Relaxed structures: Mg3La on amorphous HfO2

The learned potential PET-MAD made the oxide and the electrode by melting and quenching. DFT then relaxed the atoms toward forces of 0.1 eV/Å.

A periodic stack of oxide and electrode (Hf42La11Mg34O84), relaxed in r2SCAN:
171
Lattice="10.5 0 0 0 10.5 0 0 0 26.5288" pbc="T T T"
O 8.891 2.909 0.156
Hf 3.982 5.627 0.168
Hf 5.413 0.058 0.318
O 7.094 9.193 0.723
Hf 6.972 7.01 0.787
O 1.275 2.146 0.919
O 0.088 7.714 0.972
O 0.784 4.699 1.485
O 5.662 5.668 1.528
O 3.539 4.181 1.64
O 3.223 6.783 1.675
O 1.974 9.978 1.668
O 8.991 0.524 1.802
O 4.591 9.448 1.756
O 8.596 6.362 1.986
O 6.133 1.051 2.092
Hf 0.096 9.484 2.062
Hf 0.104 6.313 2.406
Hf 2.018 3.226 2.513
O 6.572 7.763 2.758
Hf 7.036 9.721 2.773
Hf 3.168 8.512 2.852
Hf 4.473 5.354 3.157
O 1.149 7.891 3.191
O 8.969 8.677 3.353
O 2.946 1.632 3.472
O 0.221 3.062 3.499
Hf 9.192 1.669 3.551
Hf 4.958 1.557 3.655
O 5.268 3.552 3.799
O 0.132 0.139 3.899
Hf 7.914 6.834 3.904
O 2.603 4.675 4.053
O 4.232 7.18 4.082
O 9.72 5.789 4.201
O 5.543 10.118 4.22
O 8.061 3.172 4.266
O 7.953 0.312 4.426
O 6.328 5.735 4.634
O 2.584 9.521 4.759
Hf 1.676 0.884 5.2
Hf 9.863 4.034 5.232
Hf 9.404 9.437 5.409
O 5.659 1.814 5.6
Hf 6.475 3.812 5.619
O 7.765 8.021 5.555
O 10.128 1.999 5.655
O 2.629 2.495 5.985
Hf 5.071 6.882 6.033
Hf 2.623 4.514 6.114
O 10.406 7.789 6.121
Hf 6.392 10.342 6.119
O 2.991 6.664 6.322
Hf 1.829 8.318 6.275
O 4.663 4.688 6.41
O 8.326 4.399 6.48
O 0.611 10.182 6.486
O 0.669 4.64 6.643
O 5.315 8.731 6.711
O 8.292 10.258 6.92
Mg 4.122 1.788 7.203
La 8.642 6.577 7.5
La 8.997 1.921 7.806
Mg 1.323 10.438 8.419
Mg 0.912 4.668 8.839
La 4.493 9.347 8.889
La 4.695 5.066 9.074
Mg 6.107 1.855 9.434
Mg 1.663 7.629 9.515
Mg 2.935 2.268 9.925
Mg 8.058 4.293 10.149
La 8.832 10.065 10.481
Mg 9.683 6.724 10.691
Mg 6.746 7.276 11.044
Mg 10.49 2.634 11.137
Mg 1.79 10.251 11.412
Mg 3.637 7.563 11.89
Mg 1.798 5.188 11.976
La 5.357 10.456 12.452
La 7.494 2.384 12.816
Mg 4.843 4.676 12.835
Mg 2.62 2.351 12.951
Mg 0.668 7.943 13.018
Mg 8.287 8.793 13.478
La 8.736 5.504 13.693
Mg 5.767 7.379 13.884
La 10.322 0.829 14.282
Mg 2.719 9.937 14.276
Mg 1.076 4.176 14.911
Mg 4.648 2.157 15.039
Mg 7.157 0.371 15.462
La 3.054 6.928 15.569
Mg 6.126 4.885 15.777
Mg 10.161 7.828 15.86
Mg 8.839 2.984 16.354
Mg 7.056 7.809 16.432
Mg 4.575 9.886 16.497
La 1.76 1.672 17.008
Mg 6.11 2.249 17.632
Mg 9.143 0.099 17.719
Mg 3.666 4.269 17.651
Mg 1.64 8.962 17.94
Mg 0.874 5.586 17.973
Mg 4.628 7.819 18.866
Mg 6.388 5.379 19.028
O 5.787 1.453 19.439
O 8.554 10.4 19.688
O 0.306 5.12 19.937
Hf 4.405 2.728 20.101
O 5.888 8.87 20.114
O 7.717 6.324 20.285
O 5.121 6.459 20.328
Hf 1.336 3.383 20.418
Hf 6.738 0.114 20.534
O 3.126 4.367 20.514
Hf 10.34 10.476 20.614
O 2.846 1.803 20.91
O 10.472 1.954 20.963
O 1.746 9.835 21.131
Hf 9.45 5.932 21.181
O 5.628 3.944 21.281
O 10.059 8.306 21.311
Hf 6.534 7.534 21.503
Hf 4.195 5.462 21.841
O 7.456 1.469 21.915
O 8.914 4.096 21.881
O 5.131 0.405 22.093
Hf 1.473 8.062 22.122
Hf 3.188 0.329 22.295
O 2.458 6.324 22.282
O 7.274 9.371 22.345
Hf 7.13 3.359 22.433
O 1.213 3.499 22.528
O 9.918 0.215 22.64
O 8.181 6.961 22.781
O 0.088 6.186 22.898
O 3.233 8.873 22.905
O 5.192 7.018 22.961
Hf 10.095 2.28 23.083
Hf 9.112 8.87 23.328
O 3.657 4.305 23.448
Hf 6.679 0.555 23.742
Hf 1.635 5.049 23.82
O 0.686 8.684 23.793
O 5.718 2.428 23.884
O 7.247 4.656 23.945
O 2.763 1.208 24.035
O 8.234 2.245 24.102
O 10.107 4.016 24.363
Hf 8.969 5.836 24.418
Hf 4.187 8.123 24.546
O 8.29 10.164 24.658
Hf 3.91 2.799 24.801
O 5.345 9.815 24.85
O 0.23 1.632 25.126
O 2.797 6.611 25.122
O 9.26 7.734 25.053
O 2.257 3.863 25.505
O 0.416 5.833 25.538
Hf 7.115 3.51 25.611
Hf 0.853 7.847 25.671
O 2.599 9.135 25.653
O 6.85 1.34 25.996
O 5.151 3.984 25.968
O 5.303 7.105 25.976
O 7.85 5.476 26.145
Hf 1.901 0.505 26.199
Hf 8.973 0.872 26.165
Hf 0.307 3.636 26.3
O 3.835 1.3 26.407
O 0.046 9.976 26.477

A periodic stack of oxide and electrode (Hf42La11Mg34O84), relaxed in r2SCAN:
171
Lattice="10.5 0 0 0 10.5 0 0 0 26.5119" pbc="T T T"
O 0.684 0.974 0
O 6.556 8.955 0.066
Hf 7.41 0.264 0.166
Hf 5.336 3.139 0.207
O 9.222 8.102 0.166
O 4.552 1.199 0.267
O 7.138 2.186 0.672
O 0.973 5.831 0.807
Hf 2.472 7.426 0.788
O 3.749 9.115 0.882
O 8.995 0.079 1.355
O 6.861 6.952 1.638
O 9.692 3.406 1.723
O 2.338 0.796 1.812
O 4.117 3.091 1.844
O 6.233 4.279 1.782
Hf 5.422 8.455 1.816
Hf 0.16 1.408 1.934
O 4.059 6.739 1.858
Hf 9.837 8.612 2.067
O 6.164 10.412 2.134
O 1.363 8.178 2.25
Hf 4.223 1.056 2.406
O 9.459 6.606 2.52
Hf 7.713 3.171 2.611
Hf 0.177 4.99 2.61
Hf 4.434 4.918 2.736
O 2.26 4.807 2.939
O 0.217 10.269 3.097
O 8.271 8.767 3.301
O 8.888 1.678 3.521
O 0.824 2.507 3.617
Hf 7.546 6.697 3.584
O 3.892 9.811 3.634
Hf 7.593 0.114 3.842
O 6.289 1.96 3.766
O 8.403 4.664 3.808
O 5.868 8.047 3.775
Hf 1.861 9.337 3.978
O 5.854 5.505 4.082
O 3.543 1.88 4.25
Hf 2.362 3.606 4.607
O 0.374 7.975 4.629
O 0.423 5.149 4.756
Hf 10.39 1.557 5.241
O 2.892 8.022 5.262
O 6.246 10.3 5.277
O 8.328 7.063 5.4
Hf 4.811 8.718 5.371
O 8.987 10.43 5.438
O 1.275 0.024 5.498
Hf 4.99 1.423 5.517
Hf 9.036 4.911 5.872
Hf 5.039 5.016 5.881
Hf 1.465 6.616 5.935
O 2.889 5.09 6.028
Hf 9.559 8.576 6.05
O 1.443 2.646 6.158
O 9.246 2.945 6.262
O 5.236 7.056 6.385
O 7.115 4.917 6.515
O 5.028 3.049 6.585
O 4.079 10.366 6.651
O 0.828 8.283 7.134
Mg 2.039 9.995 7.267
La 6.972 6.744 7.985
La 1.715 3.858 8.082
Mg 8.664 2.776 8.287
Mg 5.322 3.237 8.635
Mg 8.148 9.873 8.711
Mg 4.867 10.332 8.684
La 0.026 7.163 9.077
Mg 0.184 0.796 9.64
Mg 3.146 1.958 10.504
La 3.591 5.677 10.646
Mg 7.102 4.787 10.694
Mg 10.152 4.083 10.884
Mg 6.356 8.292 11.035
Mg 2.652 9.317 11.137
La 7.019 1.313 11.228
Mg 9.382 9.255 11.987
Mg 0.491 1.44 12.519
Mg 0.847 6.827 12.737
Mg 8.217 6.375 12.871
Mg 1.973 4.081 13.109
Mg 5.748 4.015 13.189
La 4.228 7.019 13.445
La 3.947 1.261 13.551
Mg 8.707 3.293 13.623
Mg 6.718 9.355 13.903
Mg 1.427 9.589 14.133
Mg 9.179 0.496 14.894
Mg 9.453 8.066 15.023
Mg 10.354 4.984 15.334
Mg 1.146 2.188 15.436
Mg 6.519 1.894 15.493
Mg 3.734 4.267 15.604
Mg 3.908 9.405 15.76
Mg 1.708 7.102 15.893
La 7.141 5.492 16.154
Mg 3.712 1.528 16.975
Mg 4.365 6.829 16.978
Mg 8.96 2.63 17.258
La 6.894 9.443 17.276
La 0.886 10.126 17.745
Mg 9.724 6.946 17.777
Mg 5.437 3.687 18.35
La 1.57 4.438 18.491
O 9.124 2.3 19.315
Mg 5.96 6.488 19.365
O 6.746 10.153 19.523
Hf 8.416 4.722 19.799
O 1.687 2.429 19.858
O 5.333 2.41 19.966
Hf 3.457 1.598 20.144
Hf 7.34 1.583 20.095
O 0.457 0.011 20.379
O 4.928 5.088 20.501
O 4.79 7.725 20.455
O 2.084 5.598 20.589
O 7.525 6.324 20.6
O 10.242 4.242 20.701
O 3.7 10.307 20.822
Hf 10.492 2.044 20.881
O 7.367 3.507 21.031
Hf 5.494 9.552 20.972
O 9.887 7.334 21.235
Hf 3.693 6.413 21.48
O 8.78 1.198 21.683
Hf 0.295 9.089 21.749
O 6.272 0.839 21.835
Hf 5.425 3.605 21.771
Hf 0.492 5.764 21.869
O 3.68 2.477 22.029
O 1.881 7.741 22.1
Hf 7.987 7.182 22.377
O 6.347 8.621 22.575
O 0.878 2.263 22.729
O 3.985 4.769 22.848
O 9.037 9.024 22.778
O 9.096 5.492 22.912
O 6.484 5.642 23.19
Hf 7.567 1.224 23.365
O 1.482 4.983 23.42
O 4.144 7.31 23.37
O 6.455 2.938 23.541
Hf 2.609 3.206 23.642
O 0.824 9.769 23.635
O 8.935 2.649 24.118
Hf 7.893 4.386 24.134
Hf 2.34 8.137 24.128
O 0.352 7.192 24.273
Hf 4.792 5.586 24.549
O 7.869 7.753 24.52
Hf 5.652 8.817 24.519
Hf 0.213 1.636 24.643
O 6.473 0.19 24.72
O 2.41 1.462 24.687
O 3.77 9.52 24.702
Hf 9.707 8.819 24.772
O 8.989 0.275 25.03
O 0.833 3.454 25.253
O 3.984 3.814 25.268
Hf 0.577 5.414 25.373
O 2.717 6.491 25.417
O 9.01 5.378 25.646
O 5.524 7.098 25.632
O 6.471 4.763 25.669
O 1.559 8.877 26.004
Hf 2.71 0.202 26.263
Hf 7.534 6.763 26.291

A periodic stack of oxide and electrode (Hf42La11Mg34O84), relaxed in r2SCAN:
171
Lattice="10.5 0 0 0 10.5 0 0 0 25.8379" pbc="T T T"
O 0.768 0.856 0.121
O 7.455 3.13 0.544
Hf 0.839 4.677 0.48
Hf 5.813 9.684 0.668
O 7.093 5.739 1.029
O 9.7 6.215 0.958
O 4.35 2.889 1.206
O 10.008 3.271 1.202
O 3.868 0.226 1.437
O 1.771 6.358 1.355
O 7.288 8.248 1.405
O 4.321 6.194 1.454
Hf 10.088 1.177 1.701
Hf 6.188 2.018 1.701
O 9.645 9.629 1.678
Hf 0.451 7.952 1.903
O 1.763 9.464 1.857
O 7.011 0.188 2.048
Hf 8.389 4.436 1.975
O 2.164 4.022 2.066
O 4.91 8.581 2.167
Hf 6.035 6.851 2.424
O 1.195 1.444 2.71
Hf 3.119 2.406 2.966
Hf 3.031 5.661 3.029
O 7.674 2.779 3.05
Hf 3.38 9.47 3.081
Hf 8.185 9.481 3.266
O 5.064 1.668 3.417
O 9.744 5.006 3.466
O 7.112 5.36 3.452
O 2.211 7.664 3.503
O 9.646 7.815 3.476
O 9.449 0.723 3.733
O 4.05 3.977 4.048
O 7.053 7.931 3.971
O 4.783 6.387 4.137
O 2.954 0.622 4.247
O 1.737 2.858 4.685
Hf 8.496 6.499 4.667
O 7.086 0.259 4.779
Hf 0.838 0.886 4.77
O 1.907 5.431 4.779
O 4.634 9.3 4.77
Hf 8.13 2.103 4.982
Hf 6.006 4.589 5.092
Hf 5.043 0.792 5.255
Hf 0.063 4.315 5.276
O 0.917 9.403 5.286
Hf 1.406 7.42 5.441
O 8.337 4.211 5.462
O 10.039 2.3 5.706
O 6.257 2.629 5.682
O 10.179 6.332 5.824
Hf 5.121 7.696 5.854
O 6.802 6.298 6.008
Hf 2.973 3.83 6.065
O 3.174 7.411 6.349
O 3.829 1.988 6.427
O 4.719 4.707 6.625
Mg 7.606 9.924 6.595
O 1.227 4.215 6.992
Mg 10.373 9.305 7.268
Mg 10.011 1.737 7.71
Mg 7.614 7.114 7.727
Mg 2.733 0.989 7.852
Mg 2.832 8.141 8.239
La 5.496 2.926 8.279
Mg 5.38 9.727 8.475
Mg 1.563 3.792 8.927
Mg 7.914 0.62 9.467
Mg 0.246 6.912 9.665
Mg 5.41 6.978 9.731
Mg 7.913 5.233 10.257
La 0.863 10.305 10.255
Mg 8.255 8.381 10.416
Mg 9.754 2.743 10.667
Mg 3.119 2.259 11.221
Mg 2.801 7.474 11.468
Mg 1.189 4.779 11.743
Mg 4.604 4.907 11.934
La 5.346 10.168 12.04
La 6.722 2.4 12.183
Mg 8.84 10.416 12.597
Mg 6.754 6.97 12.66
Mg 8.776 4.609 13.092
La 10.235 7.462 13.235
Mg 2.256 9.873 13.287
La 0.632 2.031 13.87
Mg 4.026 2.333 14.2
Mg 4.18 7.681 14.227
Mg 2.705 4.997 14.318
La 8.037 2.071 15.18
Mg 7.152 8.732 15.176
Mg 10.473 4.781 15.459
La 6.037 5.056 15.457
Mg 10.211 9.807 15.513
Mg 5.344 0.592 16.176
Mg 1.787 7.175 16.224
Mg 2.523 10.307 16.218
Mg 4.644 8.291 17.293
La 2.45 3.216 17.466
La 9.04 6.357 17.835
Mg 9.661 2.946 17.877
Mg 6.579 2.762 17.963
La 8.335 10.216 18.413
O 3.979 4.316 19.024
O 3.725 7.912 19.107
O 6.093 6.242 19.473
O 0.352 6.547 19.465
O 0.013 9.886 19.593
O 8.493 7.984 19.689
O 6.193 2.849 19.98
Hf 4.085 6.11 19.954
O 1.927 2.855 20.122
O 6.322 9.894 20.105
Hf 0.628 4.645 20.165
Hf 0.32 1.187 20.407
Hf 7.098 4.629 20.375
O 8.675 1.147 20.552
O 9.094 4.757 20.599
Hf 6.713 7.908 20.591
Hf 10.35 8.131 20.623
Hf 3.296 9.102 20.719
O 2.28 0.309 20.751
Hf 3.828 3.26 20.829
Hf 6.677 1.145 21.016
O 2.514 5.299 21.12
O 1.731 8.255 21.434
O 4.567 1.547 21.522
O 5.064 4.82 21.489
O 4.735 7.592 21.482
O 7.294 6.203 21.794
O 0.43 4.141 22.188
O 10.179 6.821 22.29
O 9.807 9.374 22.347
O 6.932 8.747 22.429
O 0.75 1.529 22.452
O 7.4 3.733 22.5
O 3.997 9.773 22.547
Hf 2.809 0.969 22.674
Hf 9.199 5.069 22.813
O 3.106 3.219 22.88
O 7.088 0.897 22.978
Hf 1.947 4.981 23.203
Hf 6.09 5.208 23.255
Hf 5.176 8.44 23.432
O 2.461 6.951 23.62
Hf 0.746 8.16 23.607
Hf 8.314 9.725 23.608
O 1.67 9.989 23.792
O 9.205 3.299 24.135
O 5.001 6.59 24.249
Hf 0.083 1.892 24.273
O 7.82 5.816 24.257
Hf 7.354 2.383 24.423
O 5.545 3.564 24.353
O 0.339 5.509 24.439
O 3.344 1.173 24.679
O 9.428 8.335 24.702
O 8.87 0.837 24.805
O 6.749 8.848 24.855
O 1.473 3.171 24.995
Hf 3.757 3.06 25.146
O 2.957 4.965 25.165
O 4.129 8.849 25.295
Hf 3.226 6.917 25.617
O 1.484 8.208 25.617
O 6.075 1.066 25.665
Hf 8.177 7.1 25.756
Hf 2.396 10.139 25.793

A periodic stack of oxide and electrode (Hf42La11Mg34O84), relaxed in r2SCAN:
171
Lattice="10.5 0 0 0 10.5 0 0 0 26.7574" pbc="T T T"
O 9.533 0.936 0.059
Hf 5.752 4.771 0.068
O 9.248 9.009 0.139
O 4.789 0.717 0.175
Hf 3.301 2.257 0.311
Hf 7.818 7.463 0.363
Hf 3.895 7.557 0.507
O 1.386 1.724 0.677
O 9.072 3.386 0.947
O 2.052 6.66 0.989
O 7.289 0.148 1.09
O 9.669 6.601 1.227
O 5.74 8.218 1.155
O 5.772 3.223 1.493
O 7.158 5.703 1.451
O 3.367 9.202 1.513
O 4.553 5.907 1.628
Hf 7.585 2.173 1.723
O 3.181 3.713 1.724
O 0.821 9.838 1.708
Hf 5.313 10.19 1.815
Hf 9.298 9.846 2.044
O 3.589 1.22 2.301
Hf 9.155 4.965 2.263
O 8.029 8.309 2.43
Hf 2.493 5.483 2.618
O 0.515 4.278 2.807
O 8.902 1.064 2.962
Hf 2.315 10.299 3.042
O 6.11 1.305 3.091
O 8.004 3.493 3.164
Hf 5.948 6.051 3.228
Hf 4.499 2.857 3.288
O 4.691 9.76 3.74
O 8.092 5.907 3.885
O 1.246 1.248 3.991
O 3.942 6.45 3.967
O 9.88 9.308 4.019
O 2.895 3.992 4.231
O 5.79 4.327 4.215
O 1.461 6.252 4.175
Hf 0.96 3.141 4.425
Hf 8.185 7.996 4.438
O 6.17 7.55 4.593
O 2.333 9 4.631
Hf 9.101 0.744 4.998
O 4.386 1.914 5.03
O 7.549 9.862 5.033
Hf 5.787 0.559 5.074
O 9.597 2.786 5.117
Hf 7.673 3.756 5.122
Hf 4.292 8.283 5.189
O 7.315 1.853 5.64
Hf 2.679 5.626 5.662
Hf 0.646 8.624 5.769
O 9.459 7.406 5.885
O 1.088 4.248 6.23
O 10.287 10.403 6.341
O 4.845 9.814 6.402
O 8.235 4.89 6.649
O 1.322 6.859 6.648
O 3.835 6.991 6.612
Hf 10.122 5.678 6.865
Mg 1.824 3.413 8.127
Mg 0.533 10.484 8.216
La 3.972 0.425 8.332
Mg 7.346 5.367 8.427
La 2.428 7.399 8.742
Mg 9.333 7.854 9.049
Mg 7.593 0.743 9.077
Mg 4.696 4.221 9.476
Mg 6.088 8.328 9.566
Mg 10.226 5.197 9.849
Mg 10.345 2.134 10.297
Mg 1.805 10.01 10.996
Mg 2.274 4.415 11.206
La 8.945 9.714 11.626
La 7.414 6.363 11.85
Mg 0.742 7.257 11.789
Mg 7.069 2.219 11.9
Mg 3.973 7.167 11.854
Mg 3.566 1.66 12.246
Mg 5.662 9.766 12.534
Mg 10.293 4.551 12.838
Mg 4.861 4.337 13.044
La 10.152 1.291 13.492
Mg 2.346 5.938 14.088
Mg 7.798 4.097 14.243
Mg 9.623 7.433 14.242
La 2.346 9.47 14.32
Mg 2.273 2.885 14.698
Mg 7.859 9.699 14.95
La 5.598 1.768 15.173
La 5.593 7.128 15.156
La 10.269 4.972 16.207
Mg 10.46 9.01 16.608
Mg 3.764 4.535 16.735
Mg 2.462 7.183 16.734
Mg 6.879 4.513 17.024
La 8.973 1.792 17.108
Mg 6.001 9.754 17.396
Mg 8.208 7.387 17.526
Mg 1.859 2.602 18.072
Mg 4.971 2.129 18.495
Mg 5.359 6.724 18.464
La 2.632 9.776 18.712
Mg 1.615 5.355 19.166
O 8.901 1.856 19.375
Mg 8.863 4.842 19.393
O 2.056 7.367 19.523
O 0.652 9.822 20.054
Hf 0.131 1.314 20.407
O 10.436 5.697 20.407
O 5.045 6.221 20.43
Hf 0.156 7.916 20.476
O 5.256 2.243 20.608
O 7.4 4.16 20.668
Hf 7.374 1.981 20.755
O 3.888 9.07 20.76
O 6.478 10.453 20.988
Hf 3.421 3.207 21.096
O 2.505 5.16 21.132
Hf 3.347 7.105 21.076
O 8.942 8.202 21.341
O 8.834 0.507 21.468
O 2.993 1.313 21.552
O 9.809 2.905 21.707
Hf 4.628 0.089 21.802
Hf 6.287 5.329 21.822
Hf 0.548 4.484 21.891
O 1.49 7.731 22.136
Hf 7.707 9.405 22.226
O 0.674 0.835 22.397
O 6.76 7.149 22.725
O 7.333 2.034 22.788
O 4.734 4.205 22.772
O 2.154 3.425 23.046
O 3.964 7.047 23.136
Hf 9.443 1.528 23.245
O 9.931 5.304 23.256
O 5.729 9.491 23.347
O 3.112 9.914 23.378
O 7.129 4.597 23.492
Hf 2.215 1.325 23.557
O 4.511 1.516 23.628
Hf 2.354 8.072 23.911
O 8.663 10.186 23.914
Hf 6.145 2.893 24.176
Hf 5.699 7.452 24.402
Hf 3.147 4.639 24.525
O 9.274 3.006 24.655
Hf 8.668 5.066 24.74
O 0.486 1.21 24.802
O 1.879 6.212 24.786
Hf 4.74 10.495 25.004
O 6.555 1.099 25.177
O 9.14 6.976 25.43
O 4.083 8.52 25.416
O 2.778 0.659 25.56
O 4.536 3.429 25.632
O 1.223 8.635 25.557
O 6.814 8.782 25.629
O 2.062 3.428 25.701
O 4.405 5.996 25.675
O 6.835 6.243 25.698
O 7.105 3.699 25.842
Hf 7.999 10.386 25.814
O 10.382 4.864 26.079
Hf 0.026 2.875 26.27
Hf 0.426 6.766 26.323
Hf 0.913 10.469 26.454

A periodic stack of oxide and electrode (Hf42La11Mg34O84), relaxed in r2SCAN:
171
Lattice="10.5 0 0 0 10.5 0 0 0 26.2966" pbc="T T T"
O 3.539 1.014 0.044
Hf 6.213 3.909 0.131
O 1.004 4.477 0.183
Hf 4.78 9.985 0.163
Hf 1.538 1.197 0.325
Hf 2.818 5.002 0.483
Hf 0.218 8.696 0.49
O 10.081 2.192 0.734
Hf 8.06 1.191 0.797
O 8.066 5.001 0.761
O 6.099 2.063 1.102
O 9.235 7.49 1.176
O 9.284 10.079 1.323
O 1.64 9.911 1.385
O 6.711 10.094 1.662
O 6.945 7.147 1.829
O 1.198 7.513 2.048
O 4.199 9.14 2.032
O 1.644 2.191 2.192
O 6.001 4.5 2.169
O 8.204 2.566 2.396
O 2.757 5.362 2.407
Hf 8.209 8.742 2.47
Hf 10.208 2.917 2.743
O 9.907 4.916 2.759
Hf 7.761 5.456 2.752
O 4.343 1.266 2.998
Hf 2.428 8.895 3.014
Hf 5.919 2.676 3.082
Hf 1.174 5.864 3.442
Hf 5.424 10.085 3.441
O 1.793 0.068 3.92
Hf 2.683 2.081 3.93
O 9.513 9.343 4.042
O 6.883 8.899 4.056
O 1.35 3.729 4.184
O 8.38 6.819 4.221
O 6.662 1.219 4.301
O 4.32 3.327 4.371
O 9.762 1.948 4.452
O 7.594 4.246 4.505
O 1.793 7.482 4.547
O 4.096 9.136 4.633
Hf 0.135 0.227 5.108
O 4.749 6.131 5.18
O 0.366 5.592 5.569
Hf 8.159 8.785 5.616
Hf 7.921 2.21 5.696
O 1.761 1.702 5.809
Hf 8.732 5.494 5.818
Hf 4.71 4.39 6.091
Hf 4.67 7.816 6.109
O 8.658 0.19 6.171
Hf 0.987 3.565 6.329
O 6.213 3.033 6.419
O 9.31 3.654 6.522
Hf 1.021 7.401 6.51
O 0.718 9.396 6.483
O 9.345 7.454 6.616
O 6.424 8.687 6.64
O 2.84 4.176 6.794
O 2.906 7.928 7.114
La 2.284 0.032 7.892
Mg 9.065 0.548 8.195
Mg 5.984 2.188 8.193
Mg 6.189 9.428 8.508
Mg 6.137 5.838 8.642
Mg 8.832 7.178 8.612
Mg 2.911 3.829 9.001
Mg 3.573 7.411 9.037
La 9.033 3.833 9.106
Mg 0.833 6.262 9.983
La 4.115 0.71 10.367
Mg 7.484 1.023 10.671
La 0.657 1.686 10.749
Mg 9.501 9.205 10.783
Mg 5.84 3.86 10.948
Mg 2.031 8.907 11.312
La 5.524 8.737 11.843
Mg 3.496 5.956 11.873
La 8.256 6.365 12.06
Mg 0.585 4.396 12.311
Mg 3.254 3.124 12.672
Mg 8.496 3.006 12.786
Mg 5.829 1.703 13.235
Mg 0.833 7.013 13.191
Mg 8.237 10.472 13.377
Mg 3.154 0.271 13.502
Mg 0.471 9.753 13.962
La 5.987 5.065 14.366
Mg 0.762 2.172 14.5
Mg 3.364 7.91 14.508
Mg 2.416 5.009 15.05
Mg 9.661 4.973 15.067
Mg 8.207 8.07 15.307
Mg 5.624 9.988 15.349
Mg 4.055 2.39 15.639
Mg 0.669 7.611 16.159
La 7.645 2.388 16.367
Mg 2.523 10.198 16.568
Mg 5.444 7.34 16.812
Mg 10.025 10.46 17.039
Mg 5.084 4.282 17.782
La 1.254 2.983 17.913
La 8.621 5.922 18.243
O 7.036 3.953 18.321
Mg 7.312 9.324 18.429
La 2.627 6.321 18.842
O 0.366 6.41 19.534
O 8.421 7.961 19.675
Hf 1.936 10.463 19.685
O 2.355 1.891 19.751
O 9.229 4.176 19.936
O 7.481 1.679 20.341
Hf 7.265 3.667 20.304
O 2.084 8.417 20.327
O 10.412 10.113 20.27
O 5.094 7.482 20.359
O 6.714 9.746 20.41
O 3.934 10.322 20.454
O 5.171 2.902 20.632
Hf 10.406 8.055 20.619
Hf 3.124 3.423 20.814
Hf 8.564 0.171 21.113
Hf 0.235 4.927 21.057
O 6.747 5.53 21.082
Hf 5.533 0.952 21.181
O 2.483 5.455 21.181
Hf 7.012 7.635 21.232
Hf 3.907 8.54 21.378
O 9.364 6.531 21.602
O 1.071 3.146 21.658
O 8.345 8.984 22.327
O 7.717 3.583 22.425
O 9.508 1.197 22.566
O 0.432 8.359 22.572
O 1.794 0.177 22.745
O 7.019 0.689 22.668
O 4.356 1.269 22.714
O 5.481 8.716 22.828
O 4.721 5.904 22.993
O 3.274 3.635 23.083
O 0.608 5.532 23.143
O 2.994 7.71 23.051
Hf 0.85 1.892 23.155
Hf 6.496 5.069 23.157
Hf 2.613 5.504 23.209
O 7.321 6.889 23.24
Hf 9.621 7.111 23.571
Hf 8.033 2.139 23.816
Hf 1.709 9.113 23.986
Hf 7.136 9.578 24.068
O 9.906 2.991 24.241
O 5.947 3.255 24.321
Hf 4.685 7.402 24.434
Hf 4.156 2.114 24.476
O 1.992 2.166 24.828
O 5.603 0.456 24.932
O 8.938 5.688 24.888
O 8.617 8.354 24.988
O 8.17 0.486 25.117
O 0.665 7.686 25.09
O 3.2 6.168 25.212
O 3.515 8.939 25.245
O 6.07 5.776 25.344
O 0.705 10.296 25.374
O 6.104 8.415 25.585
O 7.916 2.907 25.777
Hf 9.669 4.094 25.869
Hf 7.659 6.929 26.141
O 4.154 3.678 26.236
